Relaxed point defects in InPCdSe (Pmn21)

Each is one defect in a periodic cell, named by the atoms that it adds and removes. Nearby atoms may have rearranged, and its site needn't be the most stable one. Unless it was free, the lattice is the bulk crystal's, which may come from another functional.

One Se vacancy (Cd12In12P12Se11, charge +2), relaxed in r2SCAN:
47
Lattice="0 8.548 -6.0336 0 8.548 6.0336 12.6631 0 0" pbc="T T T"
P 2.118 9.529 -4.666
P 10.555 9.53 -4.66
P 6.336 9.61 -4.613
Cd 2.555 11.631 -3.439
Cd 10.121 11.636 -3.436
In 6.329 7.6 -3.071
Cd 6.338 11.614 -3.058
In 2.163 7.595 -3.013
In 10.496 7.595 -3.009
P -0.001 7.486 -1.662
P 4.248 7.495 -1.613
P 8.408 7.494 -1.612
Se 0.003 3.194 -1.499
Se 4.22 3.175 -1.47
Se 8.45 3.171 -1.47
Se 4.198 11.735 -1.431
Se 8.475 11.736 -1.431
Cd 12.662 5.447 -0.127
Cd 4.239 5.472 -0.102
Cd 8.41 5.469 -0.105
Cd 4.246 14.059 -0.09
Cd 8.408 14.062 -0.09
In 4.261 0.938 -0.043
In 8.414 0.936 -0.041
In 0.003 1.01 -0.049
In 4.247 9.46 -0.037
In 8.421 9.46 -0.038
In 0.003 9.108 0.217
Cd 12.656 14.459 0.19
P 2.141 9.585 1.406
P 6.334 9.603 1.397
P 10.526 9.588 1.404
Se 2.092 5.416 1.533
Se 10.561 5.418 1.526
Se 6.326 5.341 1.554
Se 2.138 13.9 1.553
Se 6.328 13.903 1.551
Se 10.515 13.903 1.557
In 6.332 7.598 2.944
Cd 2.121 11.6 2.942
Cd 6.335 11.611 2.936
Cd 10.548 11.6 2.942
In 2.167 7.617 3.043
In 10.498 7.617 3.039
P 4.265 7.507 4.419
P 8.4 7.509 4.417
P 0 7.566 4.381

One Se vacancy (Cd12In12P12Se11, charge -2), relaxed in r2SCAN:
47
Lattice="0 8.548 -6.0336 0 8.548 6.0336 12.6631 0 0" pbc="T T T"
P 6.333 9.598 -4.626
P 2.077 9.619 -4.527
P 10.64 9.804 -4.43
In 2.044 7.456 -3.15
In 10.608 7.63 -3.051
Cd 6.279 11.634 -3.1
In 6.303 7.605 -3.017
Cd 11.014 11.928 -2.669
Cd 1.521 11.231 -2.474
P 0.022 7.361 -1.602
P 4.162 7.436 -1.624
P 8.45 7.555 -1.639
Se 0.017 3.156 -1.491
Se 4.213 3.189 -1.478
Se 8.492 3.201 -1.505
Se 4.128 11.675 -1.493
Se 8.453 11.781 -1.53
Cd 12.271 13.619 -0.759
In 0.301 9.649 -0.41
Cd 8.465 14.091 -0.158
Cd 8.432 5.52 -0.128
Cd 4.159 13.975 -0.095
In 12.66 0.941 0.029
In 4.168 0.964 0.028
Cd 0.034 5.408 -0.001
Cd 4.1 5.457 0.013
In 4.239 9.458 -0.024
In 8.526 9.566 -0.048
In 8.552 1.038 0.093
P 10.762 9.694 1.181
Se 1.904 13.823 1.32
P 2.152 9.498 1.417
P 6.385 9.587 1.38
Se 10.5 5.437 1.541
Se 6.333 13.936 1.509
Se 10.583 13.977 1.465
Se 6.321 5.418 1.566
Se 2.055 5.157 1.755
Cd 2.109 11.61 2.837
Cd 10.612 11.65 2.813
In 10.656 7.752 2.866
Cd 6.341 11.623 2.907
In 2.094 7.526 3.012
In 6.374 7.661 3.06
P 12.645 7.527 4.442
P 8.555 7.651 4.416
P 4.23 7.516 4.455

One P vacancy (Cd12In12P11Se12, charge +3), relaxed in r2SCAN:
47
Lattice="0 8.548 -6.0336 0 8.548 6.0336 12.6631 0 0" pbc="T T T"
P 2.188 9.584 -4.613
P 6.333 9.561 -4.643
P 10.475 9.583 -4.613
Cd 6.331 11.608 -3.187
Cd 2.217 11.608 -3.062
Cd 10.442 11.602 -3.058
In 2.125 7.609 -3.013
In 6.329 7.598 -3.04
In 10.533 7.607 -3.013
P 12.661 7.498 -1.663
P 4.226 7.52 -1.614
P 8.431 7.517 -1.614
Se 0.001 3.2 -1.534
Se 4.274 3.203 -1.47
Se 8.396 3.205 -1.47
Se 0 11.673 -1.547
Se 4.286 11.738 -1.478
Se 8.375 11.738 -1.474
In 4.266 1.002 -0.061
In 8.398 1.003 -0.063
Cd 4.253 5.489 -0.119
Cd 8.412 5.489 -0.115
Cd 12.656 5.512 -0.145
In 0.002 9.435 -0.075
In 4.267 9.518 -0.067
In 8.395 9.517 -0.068
Cd 4.275 13.986 -0.105
Cd 8.387 13.99 -0.107
In 0 1.464 0.372
Cd 0.001 13.395 0.37
P 6.331 9.578 1.41
P 2.102 9.656 1.354
P 10.561 9.654 1.352
Se 2.085 5.333 1.522
Se 10.574 5.331 1.531
Se 6.33 5.377 1.541
Se 6.331 13.929 1.549
Se 2.197 13.922 1.576
Se 10.464 13.922 1.573
In 2.598 7.597 2.633
In 10.057 7.601 2.632
Cd 6.336 11.623 2.871
In 6.325 7.593 2.983
Cd 2.21 11.611 2.967
Cd 10.458 11.611 2.963
P 4.247 7.502 4.467
P 8.405 7.504 4.464

One P vacancy (Cd12In12P11Se12, charge -3), relaxed in r2SCAN:
47
Lattice="0 8.548 -6.0336 0 8.548 6.0336 12.6631 0 0" pbc="T T T"
P 2.003 9.583 -4.742
P 10.67 9.563 -4.75
P 6.339 9.633 -4.584
Cd 2.064 11.593 -3.2
Cd 10.624 11.581 -3.211
In 2.065 7.619 -3.129
In 10.594 7.604 -3.129
In 6.33 7.63 -2.997
Cd 6.348 11.633 -3.009
P 4.173 7.507 -1.631
P 8.487 7.505 -1.631
P 12.662 7.542 -1.615
Se 4.174 3.162 -1.512
Se 8.474 3.155 -1.504
Se 12.659 3.385 -1.516
Se 0.009 11.673 -1.458
Se 4.168 11.697 -1.438
Se 8.521 11.691 -1.433
Cd 12.642 14.36 -0.871
Cd 4.15 5.455 -0.102
Cd 8.491 5.454 -0.102
Cd 8.441 14.044 -0.063
Cd 4.207 14.05 -0.069
In 4.208 0.928 0.024
In 8.464 0.919 0.023
Cd 0.003 5.566 -0.002
In 4.122 9.446 0.054
In 8.554 9.438 0.059
In 0.002 9.471 0.061
P 6.336 9.555 1.364
Se 1.952 13.982 1.361
Se 10.691 13.958 1.377
Se 6.324 5.355 1.526
Se 2.128 5.439 1.613
Se 10.527 5.422 1.597
P 2.066 9.45 1.576
P 10.607 9.429 1.59
Se 6.32 13.902 1.604
Cd 2.024 11.686 2.79
Cd 10.62 11.666 2.807
Cd 6.324 11.552 2.947
In 6.326 7.604 3.006
In 10.837 7.52 3.568
In 1.816 7.558 3.57
P 4.268 7.522 4.447
P 8.384 7.516 4.448
In 0.013 9.346 5.423

One P vacancy (Cd12In12P11Se12, charge -1), relaxed in r2SCAN:
47
Lattice="0 8.548 -6.0336 0 8.548 6.0336 12.6631 0 0" pbc="T T T"
P 1.86 9.392 -4.881
P 6.216 9.61 -4.597
P 10.475 9.701 -4.603
Cd 1.971 11.405 -3.293
In 2.053 7.534 -3.12
In 10.568 7.66 -3.092
Cd 10.583 11.767 -3.118
In 6.321 7.604 -3.02
Cd 6.234 11.607 -3.019
P 4.166 7.495 -1.641
P 8.467 7.507 -1.615
P 12.645 7.518 -1.615
Se 4.224 3.097 -1.5
Se 8.538 3.271 -1.474
Se 12.625 3.267 -1.491
Se 4.048 11.593 -1.458
Se 0.03 11.713 -1.458
Se 8.425 11.76 -1.47
Cd 0.483 14.292 -0.618
In 12.284 0.814 -0.392
Cd 4.259 5.425 -0.165
Cd 4.315 13.932 -0.083
Cd 8.542 14.092 -0.097
In 4.132 0.839 -0.045
In 8.346 1.032 0.036
Cd 8.566 5.539 0.026
Cd 12.634 5.531 -0.015
In 0.018 9.472 0.034
In 8.453 9.506 -0.025
In 4.107 9.382 0.096
Se 10.856 14.129 1.261
P 6.318 9.58 1.389
P 10.55 9.703 1.424
Se 2.167 5.216 1.472
Se 6.354 5.343 1.543
Se 2.15 13.816 1.513
P 2.013 9.292 1.63
Se 6.429 13.896 1.567
Se 10.642 5.676 1.798
Cd 10.634 11.875 2.749
Cd 2.066 11.493 2.906
In 6.356 7.596 2.981
Cd 6.391 11.587 2.964
In 1.938 7.164 3.332
In 10.714 8.06 3.401
P 4.287 7.402 4.419
P 8.42 7.613 4.465

One P vacancy (Cd12In12P11Se12, charge -2, atomic moments summing to 0.5 μB), relaxed in r2SCAN:
47
Lattice="0 8.548 -6.0336 0 8.548 6.0336 12.6631 0 0" pbc="T T T"
P 10.729 9.48 -4.799
P 6.398 9.616 -4.597
P 2.118 9.66 -4.648
Cd 10.651 11.489 -3.23
In 2.083 7.641 -3.106
In 10.598 7.558 -3.123
Cd 2.078 11.696 -3.138
In 6.335 7.615 -3.009
Cd 6.388 11.61 -3.014
P 0.006 7.538 -1.615
P 4.186 7.5 -1.622
P 8.491 7.493 -1.633
Se 8.46 3.124 -1.511
Se 4.151 3.215 -1.504
Se 0.026 3.324 -1.508
Se 8.562 11.635 -1.434
Se 4.214 11.726 -1.443
Se 12.652 11.723 -1.447
Cd 12.394 14.398 -0.773
In 0.223 0.823 -0.439
Cd 8.425 5.433 -0.136
Cd 8.406 13.986 -0.07
Cd 4.167 14.071 -0.077
In 8.506 0.881 -0.015
In 4.266 0.981 0.025
Cd 0.026 5.546 -0.025
Cd 4.119 5.484 -0.038
In 0.005 9.486 0.039
In 4.164 9.467 0.02
In 8.552 9.4 0.086
Se 1.869 14.072 1.297
P 6.339 9.556 1.381
Se 10.625 13.885 1.429
Se 6.309 5.341 1.541
Se 10.507 5.297 1.509
P 2.089 9.573 1.51
P 10.639 9.361 1.607
Se 6.282 13.898 1.584
Se 2.074 5.55 1.698
Cd 2.031 11.792 2.754
Cd 6.298 11.566 2.948
Cd 10.614 11.583 2.857
In 6.299 7.593 3.003
In 10.737 7.305 3.38
In 1.841 7.809 3.496
P 8.375 7.457 4.433
P 4.236 7.562 4.459

One P vacancy (Cd12In12P11Se12, charge -4, atomic moments summing to 0.5 μB), relaxed in r2SCAN:
47
Lattice="0 8.548 -6.0336 0 8.548 6.0336 12.6631 0 0" pbc="T T T"
P 2.039 9.588 -4.669
P 10.636 9.58 -4.681
P 6.336 9.603 -4.624
Cd 2.078 11.615 -3.163
Cd 10.614 11.61 -3.175
In 2.085 7.613 -3.085
In 10.577 7.609 -3.089
Cd 6.347 11.635 -3.088
In 6.331 7.627 -3.013
P 4.203 7.51 -1.614
P 8.46 7.517 -1.615
P 12.662 7.533 -1.601
Se 4.194 3.15 -1.505
Se 8.454 3.143 -1.503
Se 12.66 3.249 -1.476
Se 4.217 11.74 -1.459
Se 8.474 11.731 -1.456
Se 0.01 11.759 -1.448
Cd 12.633 14.462 -0.656
Cd 4.163 5.45 -0.103
Cd 0.002 5.493 -0.066
Cd 8.474 5.45 -0.114
Cd 4.185 14.097 -0.092
Cd 8.46 14.093 -0.092
In 4.182 0.892 0.004
In 8.488 0.891 0.007
In 0.004 9.526 0.012
In 4.149 9.487 0.029
In 8.529 9.482 0.04
P 6.335 9.547 1.378
Se 6.325 5.385 1.526
Se 10.526 5.387 1.54
P 2.083 9.481 1.498
P 10.595 9.463 1.513
Se 10.627 13.933 1.47
Se 2.011 13.95 1.457
Se 2.123 5.399 1.563
Se 6.32 13.916 1.567
Cd 2.026 11.639 2.833
Cd 10.624 11.623 2.845
Cd 6.322 11.563 2.921
In 6.325 7.619 3.086
In 11.024 7.517 3.449
In 1.624 7.564 3.447
P 4.152 7.529 4.374
P 8.498 7.533 4.378
In 0.018 9.162 5.584

One Cd vacancy (Cd11In12P12Se12, charge -2), relaxed in r2SCAN:
47
Lattice="0 8.548 -6.0336 0 8.548 6.0336 12.6631 0 0" pbc="T T T"
P 2.085 9.579 -4.62
P 6.33 9.582 -4.635
P 10.576 9.581 -4.619
In 2.088 7.519 -3.093
In 10.567 7.521 -3.092
Cd 1.988 11.586 -3.061
Cd 6.332 11.605 -3.095
Cd 10.682 11.59 -3.062
In 6.328 7.589 -3.034
P 4.204 7.514 -1.625
P 8.451 7.516 -1.624
P 12.659 7.521 -1.608
Se 0 3.145 -1.475
Se 4.208 3.178 -1.487
Se 8.451 3.178 -1.487
Se 4.205 11.726 -1.478
Se 8.461 11.728 -1.48
Se 0.003 11.871 -1.359
In -0.001 0.831 -0.089
Cd 4.196 5.484 -0.099
Cd 8.457 5.484 -0.098
Cd 12.659 5.468 -0.109
In 12.662 9.577 -0.096
In 4.192 0.938 -0.013
In 8.469 0.938 -0.011
In 4.193 9.493 -0.013
In 8.469 9.497 -0.014
Cd 4.102 14.041 -0.046
Cd 8.55 14.039 -0.043
P 2.087 9.595 1.409
P 6.33 9.579 1.397
P 10.572 9.597 1.41
Se 1.941 13.939 1.441
Se 10.713 13.941 1.442
Se 6.327 5.37 1.543
Se 6.326 13.924 1.506
Se 2.106 5.363 1.552
Se 10.548 5.366 1.552
Cd 2.091 11.716 2.842
Cd 10.568 11.718 2.845
Cd 6.328 11.626 2.909
In 1.999 7.626 3.036
In 6.327 7.608 3.024
In 10.651 7.629 3.038
P 4.193 7.513 4.413
P 8.46 7.513 4.415
P 12.658 7.293 4.528

One Cd vacancy (Cd11In12P12Se12, charge -1, atomic moments summing to 0.5 μB), relaxed in r2SCAN:
47
Lattice="0 8.548 -6.0336 0 8.548 6.0336 12.6631 0 0" pbc="T T T"
P 2.118 9.577 -4.589
P 6.33 9.582 -4.634
P 10.545 9.583 -4.59
In 2.094 7.499 -3.083
In 10.56 7.505 -3.084
Cd 6.328 11.596 -3.087
In 6.33 7.588 -3.034
Cd 1.997 11.566 -3.007
Cd 10.666 11.568 -3.004
P 4.207 7.499 -1.623
P 8.45 7.501 -1.62
P 12.658 7.515 -1.615
Se 4.198 3.173 -1.504
Se 8.466 3.177 -1.507
Se 12.66 3.163 -1.494
Se 4.214 11.714 -1.457
Se 8.446 11.72 -1.459
Se 0.001 11.866 -1.325
Cd 4.213 5.465 -0.106
Cd 8.438 5.467 -0.104
Cd 12.655 5.48 -0.107
In 0 9.55 -0.09
In 0.001 0.978 0.038
In 4.203 0.956 -0.019
In 8.461 0.961 -0.019
In 4.206 9.476 -0.016
In 8.454 9.482 -0.017
Cd 4.119 14.003 -0.009
Cd 8.536 14.009 -0.013
P 2.088 9.585 1.415
P 6.329 9.562 1.406
P 10.571 9.591 1.411
Se 1.91 13.953 1.406
Se 10.747 13.963 1.4
Se 6.325 5.355 1.549
Se 6.328 13.913 1.53
Se 2.108 5.32 1.551
Se 10.544 5.322 1.553
Cd 2.092 11.728 2.819
Cd 10.568 11.737 2.81
Cd 6.33 11.612 2.91
In 2.178 7.565 2.966
In 6.328 7.588 3.014
In 10.479 7.572 2.962
P 12.659 7.675 4.303
P 4.233 7.484 4.456
P 8.424 7.491 4.455

One In vacancy (Cd12In11P12Se12, charge -3), relaxed in r2SCAN:
47
Lattice="0 8.548 -6.0336 0 8.548 6.0336 12.6631 0 0" pbc="T T T"
P 1.855 9.539 -4.806
P 10.812 9.542 -4.809
P 6.333 9.579 -4.658
Cd 2.09 11.47 -3.214
Cd 10.584 11.476 -3.219
In 2.087 7.712 -3.11
In 10.577 7.712 -3.114
Cd 6.337 11.593 -3.115
In 6.33 7.632 -3.021
P 0 7.528 -1.612
P 4.2 7.517 -1.618
P 8.464 7.521 -1.621
Se 4.21 3.163 -1.475
Se 8.452 3.163 -1.47
Se 4.204 11.727 -1.484
Se 8.47 11.728 -1.487
Se 0.004 11.759 -1.475
Se 0.001 3.049 -1.365
Cd 0.004 5.394 -0.233
Cd 12.661 14.168 -0.204
Cd 4.178 5.468 -0.1
Cd 8.481 5.475 -0.103
Cd 4.184 14.053 -0.097
Cd 8.481 14.053 -0.097
In 0.002 9.516 -0.026
In 4.198 9.493 -0.007
In 8.474 9.495 -0.009
In 4.096 0.935 0.083
In 8.571 0.93 0.083
P 2.106 9.585 1.429
P 6.335 9.582 1.401
P 10.562 9.585 1.43
Se 2.085 5.355 1.543
Se 6.331 5.379 1.538
Se 10.576 5.355 1.538
Se 2.089 13.919 1.548
Se 6.332 13.922 1.544
Se 10.573 13.917 1.551
Cd 6.332 11.605 2.949
In 6.33 7.612 3.042
Cd 1.977 11.632 2.972
Cd 10.679 11.626 2.982
In 1.977 7.579 3.059
In 10.686 7.575 3.058
P 4.193 7.538 4.416
P 8.468 7.536 4.413
P -0.001 7.797 4.59

One In vacancy (Cd12In11P12Se12, charge -2, atomic moments summing to 0.5 μB), loosely relaxed in r2SCAN:
47
Lattice="0 8.548 -6.0336 0 8.548 6.0336 12.6631 0 0" pbc="T T T"
P 1.978 9.517 -4.799
P 10.74 9.522 -4.821
P 6.332 9.58 -4.627
Cd 2.035 11.531 -3.255
Cd 10.587 11.492 -3.26
In 2.075 7.654 -3.111
In 10.552 7.694 -3.119
Cd 6.338 11.609 -3.109
In 6.327 7.61 -3.019
P 4.188 7.525 -1.624
P 8.458 7.518 -1.614
P 12.647 7.539 -1.632
Se 4.224 3.177 -1.469
Se 8.454 3.18 -1.456
Se 4.163 11.708 -1.533
Se 8.487 11.718 -1.51
Se 12.652 11.747 -1.497
Se 0.008 3.056 -1.31
Cd 12.648 5.425 -0.229
Cd 4.171 5.483 -0.091
Cd 8.499 5.487 -0.078
Cd 4.194 14.014 -0.116
Cd 8.476 14.027 -0.106
Cd 12.658 14.073 -0.117
In 4.18 0.935 0.026
In 0.005 9.512 -0.03
In 4.196 9.503 -0.016
In 8.47 9.502 -0.015
In 8.515 0.945 0.064
P 2.102 9.62 1.427
P 6.333 9.599 1.391
P 10.57 9.621 1.428
Se 6.33 5.375 1.525
Se 6.329 13.917 1.53
Se 2.06 5.411 1.556
Se 10.599 5.412 1.583
Se 2.112 13.889 1.556
Se 10.551 13.898 1.571
Cd 6.344 11.617 2.947
In 6.341 7.608 2.996
Cd 1.977 11.628 3.02
Cd 10.689 11.627 3.023
In 2.063 7.64 3.056
In 10.612 7.652 3.072
P 4.238 7.517 4.418
P 8.436 7.534 4.432
P 0.023 7.644 4.562

One interstitial Se atom (Cd12In12P12Se13, charge -2), relaxed in r2SCAN:
49
Lattice="0 8.548 -6.0336 0 8.548 6.0336 12.6631 0 0" pbc="T T T"
P 6.229 9.422 -4.599
P 10.659 9.433 -4.592
P 2.11 9.641 -4.597
In 2.111 7.608 -3.106
Cd 6.346 11.595 -3.142
Cd 10.542 11.606 -3.132
In 6.3 7.513 -3.009
In 10.58 7.517 -3.011
Cd 2.113 11.609 -3.023
Se 8.438 3.128 -1.9
P 0.057 7.477 -1.642
P 4.163 7.47 -1.637
P 8.441 7.466 -1.59
Se 4.242 3.153 -1.471
Se 12.646 3.165 -1.464
Se 4.248 11.71 -1.456
Se 12.642 11.72 -1.454
Se 8.44 11.68 -1.253
Cd 0.079 5.495 -0.103
Cd 4.147 5.475 -0.11
Cd 8.438 5.451 -0.098
In 0.009 9.447 -0.056
In 4.209 9.441 -0.054
Cd 4.192 14.044 -0.141
Cd 0.031 14.053 -0.137
Cd 8.443 14.074 -0.13
In 0.037 0.921 0.025
In 4.186 0.91 0.023
In 8.443 1.109 0.037
In 8.44 9.444 0.049
Se 8.447 3.37 1.366
P 6.276 9.544 1.372
P 2.108 9.587 1.379
P 10.604 9.555 1.372
Se 2.112 13.881 1.542
Se 6.291 13.92 1.474
Se 10.593 13.922 1.476
Se 2.114 5.32 1.586
Se 6.075 5.584 1.615
Se 10.804 5.597 1.61
Cd 6.261 11.615 2.758
Cd 10.624 11.619 2.769
In 2.105 7.593 2.945
Cd 2.11 11.575 2.969
In 6.291 7.685 3.074
In 10.589 7.694 3.072
P 4.149 7.545 4.433
P 0.063 7.552 4.434
P 8.44 7.615 4.465

One interstitial Se atom (Cd12In12P12Se13, charge -1, atomic moments summing to 0.7 μB), relaxed in r2SCAN:
49
Lattice="0 8.548 -6.0336 0 8.548 6.0336 12.6631 0 0" pbc="T T T"
P 10.674 9.429 -4.608
P 2.129 9.628 -4.62
P 6.324 9.593 -4.625
In 2.111 7.611 -3.102
Cd 2.109 11.616 -3.069
Cd 6.328 11.716 -3.06
In 10.588 7.5 -3.021
In 6.343 7.629 -3.04
Cd 10.583 11.475 -3.01
Se 8.448 3.122 -1.876
P 4.196 7.533 -1.678
P 0.051 7.457 -1.636
P 8.448 7.498 -1.605
Se 12.653 3.13 -1.487
Se 4.238 3.205 -1.487
Se 0.027 11.688 -1.412
Se 4.219 11.739 -1.443
Se 8.451 11.676 -1.23
Cd 8.28 5.431 -0.206
Cd 4.088 5.536 -0.153
Cd 0.024 5.44 -0.134
Cd 0.023 14.035 -0.113
Cd 4.196 14.064 -0.107
Cd 8.443 14.069 -0.09
In 0.055 0.892 -0.013
In 4.229 0.992 0.008
In 8.52 1.099 -0.029
In 0.027 9.411 -0.032
In 4.213 9.462 -0.049
In 8.44 9.436 0.072
Se 8.484 3.428 1.423
P 10.605 9.479 1.382
P 2.122 9.57 1.393
P 6.279 9.564 1.386
Se 2.109 13.889 1.549
Se 10.587 13.886 1.501
Se 6.3 13.984 1.508
Se 2.067 5.346 1.566
Se 10.711 5.414 1.602
Se 6.03 5.591 1.578
Cd 6.256 11.646 2.763
Cd 10.64 11.559 2.766
Cd 2.117 11.579 2.94
In 2.119 7.592 2.978
In 10.551 7.587 3.05
In 6.278 7.685 3.068
P 0.037 7.498 4.412
P 4.172 7.569 4.47
P 8.429 7.571 4.455

One interstitial P atom (Cd12In12P13Se12, charge +1), relaxed in r2SCAN:
49
Lattice="0 8.548 -6.0336 0 8.548 6.0336 12.6631 0 0" pbc="T T T"
P 6.401 9.442 -4.699
P 2.185 9.578 -4.645
P 10.601 9.625 -4.64
Cd 10.708 11.693 -3.193
In 6.406 7.517 -3.059
In 10.57 7.624 -3.071
Cd 2.222 11.563 -3.079
In 2.16 7.625 -3.027
Cd 6.359 11.314 -3.041
P 0.026 7.53 -1.656
Se 4.232 3.026 -1.61
P 4.296 7.472 -1.621
P 8.484 7.617 -1.608
Se 8.53 11.929 -1.647
Se 12.65 3.187 -1.492
Se 0.097 11.755 -1.487
Se 8.559 3.458 -1.385
Se 4.311 11.598 -1.375
Cd 4.022 5.334 -0.318
Cd 8.359 14.261 -0.326
Cd 0.007 5.499 -0.15
In 8.631 9.733 -0.193
In 0.095 9.508 -0.076
Cd 12.647 14.019 -0.067
In 4.287 0.906 -0.036
In 0.054 0.99 -0.007
In 8.514 1.199 -0.044
In 4.382 9.367 0.089
Cd 4.102 13.814 0.104
Cd 8.375 5.796 0.163
Se 6.104 4.815 1.297
P 2.189 9.482 1.388
P 10.669 9.714 1.354
P 6.631 9.775 1.414
Se 10.43 14.019 1.413
Se 2.099 5.295 1.527
Se 6.383 13.895 1.465
Se 10.623 5.479 1.556
Se 2.006 13.862 1.671
P 7.578 7.954 2.232
Cd 2.049 11.486 2.901
Cd 10.545 11.743 2.863
In 5.635 6.691 2.973
In 2.016 7.521 2.967
In 10.738 7.733 2.956
Cd 6.499 11.729 3.038
P 8.536 7.865 4.238
P 0.033 7.524 4.489
P 3.961 7.308 4.61

One interstitial P atom (Cd12In12P13Se12, charge +3), relaxed in r2SCAN:
49
Lattice="0 8.548 -6.0336 0 8.548 6.0336 12.6631 0 0" pbc="T T T"
P 10.572 9.38 -4.77
P 2.206 9.577 -4.583
P 6.266 9.58 -4.572
Cd 2.198 11.614 -3.097
Cd 6.275 11.613 -3.078
Cd 10.569 11.613 -3.125
In 2.145 7.562 -3.039
In 6.319 7.56 -3.036
In 10.563 7.485 -2.919
P 0.047 7.5 -1.619
P 4.231 7.484 -1.598
P 8.417 7.491 -1.616
Se 0.02 11.657 -1.558
Se 8.46 11.659 -1.554
Se 0.032 3.225 -1.523
Se 8.437 3.211 -1.516
Se 4.244 3.21 -1.444
Se 4.228 11.701 -1.412
P 10.57 16.168 -0.237
In 4.239 0.978 -0.057
Cd 0.073 5.493 -0.107
Cd 4.243 5.495 -0.051
Cd 8.386 5.481 -0.104
In 8.425 9.471 -0.053
Cd 0.079 13.864 -0.099
Cd 8.364 13.87 -0.096
Cd 4.22 14.001 -0.095
In 0.212 1.124 -0.023
In 8.257 1.111 -0.015
In 0.039 9.474 -0.048
In 4.229 9.452 -0.011
P 10.562 9.605 1.318
Se 10.566 5.27 1.44
P 2.105 9.615 1.414
P 6.357 9.607 1.401
Se 2.129 13.908 1.533
Se 6.315 13.908 1.536
Se 10.56 13.859 1.531
Se 2.113 5.368 1.588
Se 6.357 5.364 1.601
In 10.559 7.54 2.719
In 2.228 7.615 2.928
In 6.28 7.621 2.94
Cd 2.189 11.636 2.92
Cd 6.294 11.626 2.908
Cd 10.566 11.513 2.958
P 4.246 7.502 4.462
P 8.608 7.517 4.502
P 12.503 7.526 4.502

One interstitial P atom (Cd12In12P13Se12, charge -1), loosely relaxed in r2SCAN:
49
Lattice="0 8.548 -6.0336 0 8.548 6.0336 12.6631 0 0" pbc="T T T"
P 2.029 9.667 -4.669
P 10.476 9.614 -4.608
P 6.224 9.682 -4.593
Cd 1.783 11.736 -3.203
In 6.291 7.639 -3.097
In 10.488 7.585 -3.094
In 2.079 7.669 -3.125
Cd 6.13 11.679 -3.032
Cd 10.279 11.523 -2.941
P 4.189 7.537 -1.692
P 8.389 7.476 -1.66
P 12.641 7.537 -1.718
Se 12.631 3.093 -1.597
Se 4.188 3.165 -1.546
Se 8.392 3.183 -1.518
Se 3.975 11.709 -1.471
Se 12.488 11.606 -1.352
Se 8.178 11.635 -1.29
Cd 0.491 5.448 -0.467
Cd 4.545 5.492 -0.264
Cd 8.651 5.475 -0.13
Cd 4.119 13.995 -0.091
Cd 8.329 14.024 -0.084
Cd 12.563 13.993 -0.132
In 12.578 0.926 -0.036
In 4.151 0.975 -0.029
In 8.341 9.369 0.035
In 12.569 9.374 0.047
In 4.137 9.468 -0.046
In 8.336 1.039 0.051
P 10.446 9.442 1.448
P 2.046 9.482 1.399
P 6.221 9.495 1.418
Se 2.582 5.388 1.479
Se 2.003 13.919 1.545
Se 10.458 13.878 1.53
Se 6.44 5.372 1.567
Se 6.218 13.905 1.56
Se 12.19 5.138 1.853
P 9.927 5.261 2.001
Cd 2.076 11.555 2.828
Cd 10.48 11.539 2.851
Cd 6.301 11.559 2.865
In 1.983 7.493 2.979
In 10.291 7.504 3.101
In 6.179 7.554 3.055
P 12.517 7.492 4.417
P 4.074 7.504 4.471
P 8.226 7.59 4.571

One interstitial P atom (Cd12In12P13Se12, charge -3), relaxed in r2SCAN:
49
Lattice="0 8.548 -6.0336 0 8.548 6.0336 12.6631 0 0" pbc="T T T"
P 2.05 9.624 -4.602
P 6.409 9.619 -4.613
P 10.57 9.095 -4.254
Cd 10.557 11.466 -3.303
In 1.994 7.592 -3.052
In 6.439 7.594 -3.051
Cd 2.125 11.626 -3.059
Cd 6.331 11.615 -3.062
In 10.551 7.213 -2.729
Se 0.536 3.222 -1.831
Se 7.896 3.208 -1.847
P 4.218 7.404 -1.759
Se 8.491 11.731 -1.488
Se 12.624 11.735 -1.49
Se 4.223 3.222 -1.433
P 0.057 7.313 -1.396
P 8.38 7.306 -1.398
Se 4.229 11.726 -1.42
Cd 4.216 14.191 -0.284
In 4.222 9.337 -0.169
Cd 8.546 14.103 -0.161
Cd 12.552 14.108 -0.166
P 10.542 3.07 -0.108
Cd 8.554 5.106 -0.03
Cd 12.534 5.122 -0.01
Cd 4.223 5.507 -0.045
In 8.507 9.476 -0.032
In 12.6 9.484 -0.031
In 4.226 1.012 0.051
In 8.672 1.239 0.081
In 12.457 1.251 0.077
P 2.152 9.546 1.259
P 6.291 9.538 1.255
Se 2.135 14.022 1.348
Se 6.298 14.026 1.346
P 10.552 9.735 1.465
Se 2.097 5.4 1.617
Se 6.34 5.395 1.621
Se 10.552 13.729 1.575
Se 10.546 5.591 1.849
Cd 5.973 11.67 2.548
Cd 2.459 11.67 2.565
In 2.028 7.703 3.012
In 6.418 7.7 3.013
In 10.557 7.807 3.108
Cd 10.545 11.603 3.291
P 4.221 7.695 4.333
P 8.458 7.721 4.536
P 12.654 7.727 4.536
